Relaxed crystal structures

GeAsTe (Pnna), relaxed in HSE06+D3:
{"group": "Pnna", "cell": {"a": 5.287, "b": 10.186, "c": 12.009}, "sites": [["Ge", "4c", 0.25, 0, 0.2349], ["Ge", "4d", 0.7312, 0.25, 0.25], ["As", "8e", 0.0744, 0.5801, 0.865], ["Te", "8e", 0.0708, 0.6669, 0.4026]]}

SiAsTe (Pnna), relaxed in HSE06+D3:
{"group": "Pnna", "cell": {"a": 5.169, "b": 9.864, "c": 12.188}, "sites": [["Si", "4c", 0.25, 0, 0.2351], ["Si", "4d", 0.7294, 0.25, 0.25], ["As", "8e", 0.0683, 0.5829, 0.8597], ["Te", "8e", 0.0634, 0.6646, 0.3977]]}

GeSbSe (Pnna), relaxed in HSE06+D3:
{"group": "Pnna", "cell": {"a": 12.02, "b": 10.443, "c": 5.321}, "sites": [["Ge", "4c", 0.25, 0, 0.7943], ["Ge", "4d", 0.2433, 0.25, 0.25], ["Sb", "8e", 0.3906, 0.348, 0.9369], ["Se", "8e", 0.3809, 0.6029, 0.4393]]}

GeSbS (Pnna), relaxed in HSE06+D3:
{"group": "Pnna", "cell": {"a": 5.241, "b": 10.354, "c": 11.886}, "sites": [["Ge", "4c", 0.25, 0, 0.2458], ["Ge", "4d", 0.6639, 0.25, 0.25], ["Sb", "8e", 0.078, 0.6049, 0.8896], ["S", "8e", 0.0812, 0.6431, 0.373]]}

GeSbS (Pnna), relaxed in HSE06+D3:
{"group": "Pnna", "cell": {"a": 11.884, "b": 10.2, "c": 5.218}, "sites": [["Ge", "4c", 0.25, 0, 0.8076], ["Ge", "4d", 0.2487, 0.25, 0.25], ["Sb", "8e", 0.397, 0.3531, 0.9331], ["S", "8e", 0.3696, 0.6087, 0.4367]]}

GaSbI (Pnna), relaxed in HSE06+D3:
{"group": "Pnna", "cell": {"a": 5.692, "b": 11.152, "c": 12.253}, "sites": [["Ga", "4c", 0.25, 0, 0.2685], ["Ga", "4d", 0.744, 0.25, 0.25], ["Sb", "8e", 0.0851, 0.5937, 0.8886], ["I", "8e", 0.0814, 0.649, 0.3847]]}

GeSbTe (Pnna), relaxed in HSE06+D3:
{"group": "Pnna", "cell": {"a": 5.513, "b": 10.914, "c": 11.95}, "sites": [["Ge", "4c", 0.25, 0, 0.2417], ["Ge", "4d", 0.7081, 0.25, 0.25], ["Sb", "8e", 0.0696, 0.5932, 0.8831], ["Te", "8e", 0.0754, 0.6548, 0.3981]]}
